Relaxed structures from a DFT study of the aqueous cleavage of the Si-N bond of SiH2(NH2)-NHSiH3 (a cluster model of hydrogen-rich nitride or polysilazane) by acid hydrolysis with H3O⁺; 3 further explicit waters

They can include metastable forms and fragments. Learned potentials proposed many of the starting structures.

The reactants' complex (17 H, 2 N, 4 O and 2 Si atoms, charge +1, singlet), relaxed in B3LYP-D4 in a continuum of water:
25
pbc="F F F"
N -1.221 -1.229 0.966
Si -2.066 0.165 0.115
N -0.912 1.038 -0.769
Si -0.412 0.873 -2.424
O 2.343 -1.214 -0.215
O 0.147 -2.613 -1.052
O 1.138 0.018 1.959
O 0.723 2.621 1.203
H -1.83 -1.772 1.591
H -0.417 -0.87 1.528
H -3.059 -0.484 -0.758
H -2.652 0.943 1.22
H -0.353 1.693 -0.201
H -0.527 2.168 -3.14
H -1.3 -0.13 -3.057
H 1 0.423 -2.524
H -0.8 -1.889 0.264
H 2.54 -0.517 -0.859
H 1.97 -0.741 0.567
H 0.316 -3.563 -0.964
H 1.001 -2.171 -0.813
H 1.554 -0.062 2.831
H 1.043 0.986 1.787
H 0.263 3.213 1.819
H 1.512 3.113 0.925

The products' complex (17 H, 2 N, 4 O and 2 Si atoms, charge +1, singlet), relaxed in B3LYP-D4 in a continuum of water:
25
pbc="F F F"
N 0.925 -1.804 -2.101
Si 1.489 0.072 -1.444
N -1.442 0.33 1.765
Si -0.674 -1.003 2.742
O 0.364 2.388 1.254
O -2.174 -0.753 -0.707
O 1.948 1.634 -0.798
O -0.077 0.512 -1.928
H 0.664 -1.817 -3.093
H 1.694 -2.472 -1.989
H 2.531 0.003 -2.498
H 1.675 -0.582 -0.129
H -0.76 1.112 1.559
H -1.744 -1.977 3.024
H 0.391 -1.558 1.889
H -0.15 -0.369 3.967
H 0.127 -2.183 -1.581
H 0.988 2.153 0.515
H 0.93 2.566 2.021
H -1.794 -0.03 0.838
H -3.019 -0.458 -1.078
H 2.103 2.339 -1.445
H -2.246 0.757 2.244
H -0.272 1.45 -1.777
H -1.478 -0.309 -1.25

An intermediate (17 H, 2 N, 4 O and 2 Si atoms, charge +1, singlet), relaxed in B3LYP-D4 in a continuum of water:
25
pbc="F F F"
N 0.108 0.712 2.892
Si -0.411 0.357 1.002
N 1.225 0.568 0.437
Si 1.691 1.26 -1.1
O -3.346 0.809 -1.566
O 1.896 -2.288 -0.054
O -0.264 -2.274 -1.737
O -0.948 0.061 -0.803
H 0.486 1.655 3.039
H -0.708 0.628 3.509
H -1.363 1.486 1.059
H -0.871 -0.988 1.399
H -0.753 -0.851 -1.203
H 3.097 1.707 -0.942
H 0.857 2.428 -1.475
H 1.632 0.269 -2.199
H 2.77 -2.36 -0.469
H 0.809 0.053 3.253
H -4.025 0.643 -0.892
H 0.543 -2.42 -1.18
H -1.872 0.35 -1.078
H -3.393 1.765 -1.731
H 1.797 -1.334 0.167
H -0.878 -2.983 -1.493
H 1.92 0.748 1.165

An intermediate (17 H, 2 N, 4 O and 2 Si atoms, charge +1, singlet), relaxed in B3LYP-D4 in a continuum of water:
25
pbc="F F F"
N 0.432 0.871 2.605
Si -0.949 0.749 1.181
N -2.356 0.646 -0.258
Si -1.946 1.455 -1.821
O -0.015 -2.123 -1.449
O 2.694 -0.29 0.57
O 0.131 0.181 0.062
O 2.707 -2.419 -1.146
H 1.2 1.511 2.371
H 0.016 1.221 3.475
H -1.203 2.2 1.307
H -1.732 -0.186 2.015
H -2.573 -0.347 -0.421
H -1.117 2.632 -1.497
H -1.224 0.475 -2.652
H -3.21 1.87 -2.468
H -0.281 -1.89 -2.351
H 0.864 -0.033 2.83
H -3.22 1.038 0.14
H -0.059 -1.277 -0.946
H 3.303 0.391 0.244
H 1.099 0.077 0.288
H 2.893 -3.277 -0.735
H 1.732 -2.413 -1.31
H 2.816 -1.065 -0.036

An intermediate (17 H, 2 N, 4 O and 2 Si atoms, charge +1, singlet), relaxed in B3LYP-D4 in a continuum of water:
25
pbc="F F F"
N -0.065 2.041 2.785
Si -0.862 0.935 1.235
N 0.63 1.146 0.335
Si 0.697 1.366 -1.396
O -0.616 -2.271 -0.553
O 1.692 -1.589 0.445
O -0.447 -2.552 -3.135
O -1.56 -0.011 -0.128
H 0.147 3.01 2.527
H -0.737 2.084 3.558
H -1.948 1.947 1.216
H -0.947 -0.169 2.222
H -0.01 -3.37 -3.425
H 1.997 2.024 -1.685
H -0.394 2.23 -1.913
H 0.657 0.08 -2.133
H 0.319 -2.149 -0.174
H 0.797 1.641 3.173
H -0.526 -2.405 -1.555
H 1.851 -1.884 1.356
H -2.526 0.027 -0.202
H -1.083 -1.322 -0.393
H 1.456 -0.633 0.516
H 0.105 -1.835 -3.489
H 1.373 1.657 0.814
